Relaxed structures: I4/mcm Nb5Si3(101) on P63mc AlN(11-20)

1 cell of Nb5Si3(101) on 2 of AlN(11-20), with [11-1] along [1-101]; the film is strained by −0.9% and −4.3% in the plane and +3.0% along its normal. The learned potential PET-MAD placed the film on the substrate, for up to three pairs of terminations. DFT then relaxed up to 6 Å on each side of the interface, with the rest of the substrate held and the rest of the film rigid, and the same atoms of each slab alone.

The interface (48 Al, 48 N, 30 Nb and 18 Si atoms), relaxed in r2SCAN+rVV10:
144
Lattice="4.9718 5.3721 0 -4.9718 5.3721 0 0 0 44.8" pbc="T T F"
N 0.623 4.478 6.733
N -1.865 6.269 6.732
N 3.107 6.269 6.732
N 0.623 9.85 6.733
Al -0.102 0.734 6.903
Al -2.587 4.64 6.9
Al 2.385 4.64 6.9
Al -0.103 6.106 6.903
Al 0.001 3.568 8.214
Al -2.484 7.176 8.215
Al 2.488 7.176 8.215
Al 0.001 8.94 8.214
N 0.591 1.79 8.252
N -1.895 3.582 8.25
N 3.077 3.582 8.25
N 0.591 7.162 8.252
Al -0.009 0.891 9.827
Al -2.494 4.482 9.826
N 0.577 4.468 9.807
Al 2.478 4.482 9.826
N -1.909 6.277 9.808
Al -0.009 6.263 9.827
N 3.063 6.277 9.808
N 0.577 9.84 9.807
N 0.582 1.79 11.36
N -1.904 3.582 11.359
Al -0.009 3.579 11.362
N 3.068 3.582 11.359
Al -2.494 7.166 11.362
N 0.582 7.162 11.36
Al 2.477 7.166 11.362
Al -0.009 8.951 11.362
Al -0.008 0.895 12.909
Al -2.494 4.477 12.909
N 0.58 4.477 12.909
Al 2.478 4.477 12.909
N -1.906 6.267 12.909
Al -0.008 6.267 12.909
N 3.066 6.267 12.909
N 0.58 9.849 12.909
N 0.58 1.791 14.459
N -1.906 3.581 14.459
Al -0.008 3.581 14.459
N 3.066 3.581 14.459
Al -2.494 7.163 14.459
N 0.58 7.163 14.459
Al 2.478 7.163 14.459
Al -0.008 8.954 14.459
Al -0.008 0.895 16.01
Al -2.494 4.477 16.01
N 0.58 4.477 16.01
Al 2.478 4.477 16.01
N -1.906 6.267 16.01
Al -0.008 6.267 16.01
N 3.066 6.267 16.01
N 0.58 9.849 16.01
N 0.58 1.791 17.561
N -1.906 3.581 17.561
Al -0.008 3.581 17.561
N 3.066 3.581 17.561
Al -2.494 7.163 17.561
N 0.58 7.163 17.561
Al 2.478 7.163 17.561
Al -0.008 8.954 17.561
Al -0.002 0.897 19.117
Al -2.495 4.479 19.128
N 0.577 4.474 19.117
Al 2.48 4.471 19.122
N -1.911 6.267 19.119
Al -0.018 6.266 19.099
N 3.072 6.262 19.081
N 0.58 9.85 19.124
N 0.569 7.172 20.626
Al 2.467 7.165 20.598
N 0.588 1.794 20.661
N -1.916 3.591 20.704
Al -0.007 3.576 20.677
N 3.072 3.578 20.677
Al -2.5 7.168 20.678
Al -0.004 8.966 20.692
N 3.113 6.238 22.073
Al 0.01 0.921 22.247
N 0.602 4.517 22.201
Al 2.5 4.476 22.241
Al -0.051 6.273 22.163
Al -2.499 4.494 22.292
N -1.94 6.281 22.262
N 0.584 9.863 22.281
Al 2.511 7.228 23.47
N 0.675 7.218 23.558
N 0.494 1.889 23.765
N 3.063 3.553 23.787
Al 0.05 3.678 23.781
Al -0.03 8.926 23.814
N -1.834 3.578 23.854
Al -2.607 7.164 23.851
Nb 0.88 6.143 25.312
Nb -1.133 1.76 25.679
Nb -1.851 4.665 25.788
Nb 3.056 4.241 25.923
Si -4.462 5.234 25.872
Si -1.281 7.128 26.09
Si 0.539 3.844 26.529
Nb 0.956 8.322 26.907
Nb -3.396 7.048 27.471
Si 2.195 6.255 27.764
Nb -1.192 2.864 28.182
Nb -0.438 5.821 28.187
Si -1.25 8.25 28.288
Nb 4.529 5.299 28.445
Si -2.837 4.817 28.722
Nb 1.602 4.111 29.135
Nb 0.975 8.077 29.768
Si 0.421 1.986 30.126
Nb -1.973 6.875 30.437
Nb -1.243 3.915 30.581
Si -1.185 9.309 30.596
Nb 3.007 6.38 30.785
Si 0.429 5.883 31.019
Nb -4.006 5.154 31.43
Nb 1.59 3.788 32.077
Si 2.128 8.436 32.488
Nb -0.451 7.939 32.719
Nb -1.175 5.015 32.915
Si 3.748 5.016 32.914
Nb -0.443 2.076 33.08
Si -2.848 6.953 33.343
Nb 1.573 6.216 33.712
Nb -4.01 4.844 34.371
Si 0.426 4.09 34.776
Nb 3.007 3.606 34.999
Si 3.776 6.073 35.18
Nb -1.237 6.081 35.268
Nb -1.975 3.115 35.364
Si 0.423 8.005 35.637
Nb 0.938 1.881 36.116
Nb 1.6 5.908 36.641
Si -2.855 5.134 37.112
Nb -0.442 9.988 37.204
Nb -0.454 4.164 37.495
Si -1.212 1.708 37.648
Si 2.155 3.623 37.697
Nb -1.041 7.159 37.66
Nb 1.521 8.218 38.132

The strained slab of I4/mcm Nb5Si3(101) alone (30 Nb and 18 Si atoms), relaxed in r2SCAN+rVV10:
48
Lattice="4.9718 5.3721 0 -4.9718 5.3721 0 0 0 25.92" pbc="T T F"
Nb 1.007 6.092 6.575
Nb -1.401 1.765 7.043
Si -4.556 5.348 6.992
Si -1.224 7.252 7.066
Nb -1.935 4.797 7.157
Nb 3.015 4.346 7.504
Si 0.435 3.823 7.597
Nb 0.942 8.426 8.053
Nb 1.593 1.727 8.589
Si 2.114 6.354 9.109
Nb -0.467 5.862 9.332
Nb -1.19 2.904 9.412
Si -1.233 8.269 9.502
Nb 4.506 5.359 9.693
Si -2.851 4.865 9.882
Nb 1.572 4.127 10.338
Nb 0.955 8.144 10.981
Si 0.391 2.029 11.357
Nb -2.008 6.907 11.617
Nb -1.278 3.968 11.792
Si -1.225 9.342 11.808
Nb 2.969 6.416 11.993
Si 0.391 5.919 12.227
Nb -4.043 5.19 12.638
Nb 1.553 3.824 13.285
Si 2.091 8.472 13.696
Nb -0.488 7.975 13.927
Nb -1.213 5.051 14.123
Si 3.71 5.052 14.122
Nb -0.48 2.112 14.287
Si -2.885 6.989 14.55
Nb 1.535 6.252 14.92
Nb -4.048 4.88 15.579
Si 0.388 4.126 15.984
Nb 2.97 3.641 16.207
Si 3.738 6.109 16.388
Nb -1.274 6.117 16.476
Nb -2.013 3.151 16.571
Si 0.385 8.041 16.845
Nb 0.9 1.917 17.324
Nb 1.562 5.944 17.849
Si -2.893 5.17 18.32
Nb -0.48 10.024 18.412
Nb -0.492 4.2 18.703
Si -1.25 1.744 18.855
Si 2.117 3.658 18.905
Nb -1.078 7.195 18.868
Nb 1.484 8.254 19.339

The interface (48 Al, 48 N, 30 Nb and 18 Si atoms), relaxed in r2SCAN+rVV10:
144
Lattice="4.9718 5.3721 0 -4.9718 5.3721 0 0 0 44.8" pbc="T T F"
N 0.623 4.478 6.877
N -1.865 6.269 6.876
N 3.107 6.269 6.876
N 0.623 9.85 6.877
Al -0.102 0.734 7.047
Al -2.587 4.64 7.044
Al 2.385 4.64 7.044
Al -0.103 6.106 7.047
N 0.591 1.79 8.397
N -1.895 3.582 8.395
Al 0.001 3.568 8.359
N 3.077 3.582 8.395
Al -2.484 7.176 8.36
N 0.591 7.162 8.397
Al 2.488 7.176 8.36
Al 0.001 8.94 8.359
Al -0.009 0.891 9.971
Al -2.494 4.482 9.97
N 0.577 4.468 9.952
Al 2.478 4.482 9.97
N -1.909 6.277 9.952
Al -0.009 6.263 9.971
N 3.063 6.277 9.952
N 0.577 9.84 9.952
N 0.582 1.79 11.505
N -1.904 3.582 11.504
Al -0.009 3.579 11.506
N 3.068 3.582 11.504
Al -2.494 7.166 11.507
N 0.582 7.162 11.505
Al 2.477 7.166 11.507
Al -0.009 8.951 11.506
Al -0.008 0.895 13.053
Al -2.494 4.477 13.053
N 0.58 4.477 13.053
Al 2.478 4.477 13.053
N -1.906 6.267 13.053
Al -0.008 6.267 13.053
N 3.066 6.267 13.053
N 0.58 9.849 13.053
N 0.58 1.791 14.604
N -1.906 3.581 14.604
Al -0.008 3.581 14.604
N 3.066 3.581 14.604
Al -2.494 7.163 14.604
N 0.58 7.163 14.604
Al 2.478 7.163 14.604
Al -0.008 8.954 14.604
Al -0.008 0.895 16.155
Al -2.494 4.477 16.155
N 0.58 4.477 16.155
Al 2.478 4.477 16.155
N -1.906 6.267 16.155
Al -0.008 6.267 16.155
N 3.066 6.267 16.155
N 0.58 9.849 16.155
N 0.58 1.791 17.706
N -1.906 3.581 17.706
Al -0.008 3.581 17.706
N 3.066 3.581 17.706
Al -2.494 7.163 17.706
N 0.58 7.163 17.706
Al 2.478 7.163 17.706
Al -0.008 8.954 17.706
Al -2.493 4.482 19.245
N 0.581 4.481 19.249
N 0.582 9.852 19.246
Al -0.006 0.899 19.261
Al 2.476 4.478 19.252
N -1.906 6.275 19.275
Al -0.006 6.27 19.276
N 3.065 6.27 19.268
N 0.585 1.794 20.816
N -1.905 3.579 20.778
Al -0.011 3.585 20.792
N 3.071 3.589 20.797
Al -2.485 7.173 20.843
Al 2.474 7.164 20.824
Al -0.014 8.944 20.776
N 0.572 7.152 20.859
Al -2.494 4.494 22.31
N 0.604 4.492 22.318
Al 2.467 4.479 22.349
N 0.585 9.846 22.309
Al 0.005 0.902 22.364
N -1.909 6.261 22.409
N 3.076 6.268 22.399
Al -0.019 6.254 22.457
N -1.822 3.59 23.749
Al 0.095 3.545 23.84
N 3.031 3.461 23.802
Al -0.071 8.871 23.76
Al 2.414 7.257 23.917
N 0.576 1.734 23.952
N 0.587 7.155 24.045
Al -2.511 7.016 24.067
Nb 4.177 5.733 25.221
Si 2.798 3.634 25.746
Nb -1.716 4.203 25.703
Nb 0.971 5.552 25.974
Nb 0.465 8.407 26.326
Nb 0.476 2.576 26.52
Si -3.703 5.463 26.505
Si 2.846 7.365 26.87
Nb -1.654 6.826 27.216
Nb 3.979 5.271 27.898
Si -0.467 4.61 28.148
Nb -3.047 4.097 28.619
Nb 1.18 6.48 28.602
Si -3.824 6.542 28.699
Nb 1.89 3.616 28.935
Si -0.476 8.432 29.117
Nb -1.001 2.384 29.521
Nb -1.655 6.362 30.171
Si 2.777 5.662 30.578
Nb -4.591 5.123 30.815
Si 1.153 2.2 31.009
Nb 1.108 7.571 31.009
Nb 0.38 4.649 31.204
Si -2.198 4.152 31.438
Nb -1.661 8.795 31.849
Nb -1.036 2.057 32.495
Si -0.498 6.705 32.907
Nb -3.074 6.196 33.133
Si 1.126 3.27 33.306
Nb 1.17 8.646 33.334
Nb 1.899 5.706 33.502
Si 4.469 5.22 33.741
Nb -1.05 4.466 34.128
Nb -1.666 8.5 34.796
Si 2.772 7.722 35.208
Nb 0.374 1.894 35.401
Si 1.139 4.345 35.618
Nb -3.874 4.346 35.654
Nb 0.363 6.776 35.759
Si -2.218 6.262 35.963
Nb 3.327 5.505 36.529
Nb -1.117 4.185 37.065
Si -0.483 8.732 37.529
Nb 1.933 2.867 37.59
Si 1.083 5.33 37.931
Nb 1.966 7.771 37.871
Nb -3.732 5.366 37.982
Si -0.424 1.909 38.079

The strained slab of I4/mcm Nb5Si3(101) alone (30 Nb and 18 Si atoms), relaxed in r2SCAN+rVV10:
48
Lattice="4.9718 5.3721 0 -4.9718 5.3721 0 0 0 25.92" pbc="T T F"
Nb 3.758 5.661 6.531
Nb -1.601 4.191 7.027
Si 2.705 3.445 7.271
Si -3.843 5.377 7.423
Nb 0.938 5.305 7.537
Nb 0.308 8.305 7.599
Nb 0.328 2.443 7.967
Si 2.7 7.353 8.171
Nb -1.75 6.587 8.533
Nb 3.887 5.215 9.155
Si -0.564 4.487 9.572
Nb -3.16 4.009 9.792
Nb 1.09 6.403 9.95
Si -3.917 6.424 10.006
Nb 1.829 3.498 10.2
Si -0.565 8.348 10.404
Nb -1.115 2.283 10.846
Nb -1.736 6.265 11.48
Si 2.694 5.549 11.874
Nb 0.299 10.406 12.112
Si 1.071 2.112 12.306
Nb 1.026 7.482 12.306
Nb 0.298 4.56 12.501
Si -2.28 4.063 12.735
Nb -1.743 8.707 13.146
Nb -1.118 1.968 13.792
Si -0.58 6.616 14.204
Nb -3.156 6.107 14.43
Si 1.044 3.181 14.603
Nb 1.088 8.557 14.631
Nb 1.817 5.618 14.799
Si 4.388 5.132 15.038
Nb -1.132 4.378 15.425
Nb -1.748 8.412 16.093
Si 2.69 7.633 16.505
Nb 0.292 1.806 16.698
Si 1.057 4.256 16.915
Nb 1.016 9.63 16.951
Nb 0.281 6.687 17.056
Si -2.3 6.173 17.259
Nb 3.245 5.417 17.826
Nb -1.199 4.096 18.362
Si -0.565 8.643 18.826
Nb 1.851 2.778 18.887
Si 1.001 5.242 19.228
Nb 1.884 7.682 19.168
Nb -3.814 5.277 19.279
Si -0.506 1.821 19.376

The interface (48 Al, 48 N, 30 Nb and 18 Si atoms), relaxed in r2SCAN+rVV10:
144
Lattice="4.9718 5.3721 0 -4.9718 5.3721 0 0 0 44.8" pbc="T T F"
N 0.623 4.478 6.567
N -1.865 6.269 6.566
N 3.107 6.269 6.566
N 0.623 9.85 6.567
Al -0.102 0.734 6.737
Al -2.587 4.64 6.734
Al 2.385 4.64 6.734
Al -0.103 6.106 6.737
Al 0.001 3.568 8.048
Al -2.484 7.176 8.049
Al 2.488 7.176 8.049
Al 0.001 8.94 8.048
N 0.591 1.79 8.087
N -1.895 3.582 8.085
N 3.077 3.582 8.085
N 0.591 7.162 8.087
N 0.577 4.468 9.642
N -1.909 6.277 9.642
N 3.063 6.277 9.642
N 0.577 9.84 9.642
Al -0.009 0.891 9.661
Al -2.494 4.482 9.66
Al 2.478 4.482 9.66
Al -0.009 6.263 9.661
N 0.582 1.79 11.194
N -1.904 3.582 11.194
Al -0.009 3.579 11.196
N 3.068 3.582 11.194
Al -2.494 7.166 11.197
N 0.582 7.162 11.194
Al 2.477 7.166 11.197
Al -0.009 8.951 11.196
Al -0.008 0.895 12.743
Al -2.494 4.477 12.743
N 0.58 4.477 12.743
Al 2.478 4.477 12.743
N -1.906 6.267 12.743
Al -0.008 6.267 12.743
N 3.066 6.267 12.743
N 0.58 9.849 12.743
N 0.58 1.791 14.294
N -1.906 3.581 14.294
Al -0.008 3.581 14.294
N 3.066 3.581 14.294
Al -2.494 7.163 14.294
N 0.58 7.163 14.294
Al 2.478 7.163 14.294
Al -0.008 8.954 14.294
Al -0.008 0.895 15.845
Al -2.494 4.477 15.845
N 0.58 4.477 15.845
Al 2.478 4.477 15.845
N -1.906 6.267 15.845
Al -0.008 6.267 15.845
N 3.066 6.267 15.845
N 0.58 9.849 15.845
N 0.58 1.791 17.395
N -1.906 3.581 17.395
Al -0.008 3.581 17.395
N 3.066 3.581 17.395
Al -2.494 7.163 17.395
N 0.58 7.163 17.395
Al 2.478 7.163 17.395
Al -0.008 8.954 17.395
Al -2.497 4.471 18.949
Al 2.477 4.474 18.941
N -1.904 6.259 18.94
Al -0.008 6.265 18.944
N 3.069 6.265 18.939
Al -0.005 0.893 18.956
N 0.577 4.471 18.952
N 0.579 9.845 18.962
N 0.591 1.784 20.516
N -1.914 3.574 20.507
Al -0.015 3.573 20.507
N 3.063 3.574 20.484
Al -2.489 7.159 20.477
N 0.58 7.161 20.491
Al 2.475 7.16 20.478
Al -0.012 8.957 20.527
Al 2.454 4.473 22.029
N -1.89 6.228 22.024
N 3.12 6.232 21.988
Al 0.006 6.254 22.045
Al 0.028 0.901 22.098
Al -2.519 4.455 22.063
N 0.552 4.468 22.059
N 0.58 9.855 22.109
N 3.078 3.575 23.497
Al 2.58 7.096 23.496
Al -2.502 7.204 23.453
N 0.691 7.182 23.494
N -1.956 3.528 23.604
N 0.618 1.852 23.665
Al -0.085 3.659 23.679
Al -0.042 8.926 23.666
Si -2.758 3.861 25.271
Nb 1.971 3.745 25.463
Nb 0.999 6.718 25.538
Nb -3.898 6.303 25.761
Si -1.469 7.197 25.799
Si 3.444 5.908 25.931
Nb -0.838 4.949 26.58
Nb -0.15 9.167 26.858
Si 0.346 2.942 27.506
Nb -2.307 2.504 27.655
Nb 1.973 4.902 27.847
Si -3.078 4.951 27.922
Nb -2.301 7.391 28.182
Si 0.282 6.91 28.273
Nb -0.276 0.774 28.718
Nb -0.877 4.785 29.411
Si 3.543 4.063 29.821
Nb 1.149 8.901 29.989
Si -3.075 5.974 30.232
Nb 1.857 6.002 30.184
Nb 1.141 3.063 30.401
Si -1.434 2.56 30.636
Nb -0.897 7.203 31.047
Nb -0.272 0.465 31.694
Si 0.266 5.112 32.105
Nb -2.313 4.616 32.336
Si -3.087 7.065 32.531
Nb 1.934 7.064 32.532
Nb 2.661 4.14 32.725
Si 0.268 9.016 32.961
Nb -0.284 2.909 33.341
Nb -0.891 6.886 33.989
Si 3.537 6.181 34.414
Nb -3.831 5.668 34.622
Si 1.908 2.746 34.802
Nb 1.878 8.147 34.858
Nb 1.156 5.162 35.025
Si -1.439 4.691 35.281
Nb -0.932 9.323 35.69
Nb -0.263 2.579 36.286
Si 0.283 7.171 36.641
Nb -2.327 6.717 36.837
Nb 2.674 6.226 37.196
Nb -2.992 3.852 37.282
Si 1.82 3.78 37.392
Si 0.262 0.368 37.598
Nb -0.415 4.962 37.789
Nb -0.799 8.868 38.297

The strained slab of I4/mcm Nb5Si3(101) alone (30 Nb and 18 Si atoms), relaxed in r2SCAN+rVV10:
48
Lattice="4.9718 5.3721 0 -4.9718 5.3721 0 0 0 25.92" pbc="T T F"
Si -1.494 7.192 6.51
Nb 1.808 3.739 6.606
Si -3.03 3.787 6.658
Nb 1.093 6.746 6.67
Nb -3.867 6.256 7.005
Si 3.492 5.757 7.112
Nb -0.844 4.903 7.565
Nb -0.295 9.005 8.054
Si 0.298 2.875 8.668
Nb 2.661 7.739 8.823
Nb 1.932 4.795 8.948
Si -3.095 4.803 8.959
Nb -2.302 7.248 9.174
Si 0.274 6.786 9.365
Nb -0.288 0.645 9.807
Nb -0.901 4.7 10.458
Si 3.524 3.935 10.871
Nb 1.129 8.819 11.099
Si -3.079 5.885 11.296
Nb 1.852 5.891 11.275
Nb 1.126 2.966 11.469
Si -1.447 2.462 11.716
Nb -0.91 7.106 12.127
Nb -0.286 0.367 12.773
Si 0.253 5.015 13.185
Nb -2.326 4.518 13.416
Si -3.1 6.968 13.611
Nb 1.921 6.966 13.612
Nb 2.648 4.042 13.805
Si 0.254 8.918 14.041
Nb -0.297 2.811 14.421
Nb -0.904 6.788 15.069
Si 3.524 6.083 15.494
Nb -3.844 5.571 15.702
Si 1.895 2.648 15.882
Nb 1.864 8.049 15.938
Nb 1.142 5.064 16.105
Si -1.452 4.594 16.361
Nb -0.946 9.225 16.77
Nb -0.276 2.481 17.366
Si 0.269 7.074 17.721
Nb -2.34 6.62 17.917
Nb 2.661 6.129 18.276
Nb -3.006 3.754 18.361
Si 1.807 3.682 18.472
Si 0.248 0.27 18.678
Nb -0.428 4.864 18.869
Nb -0.812 8.771 19.378
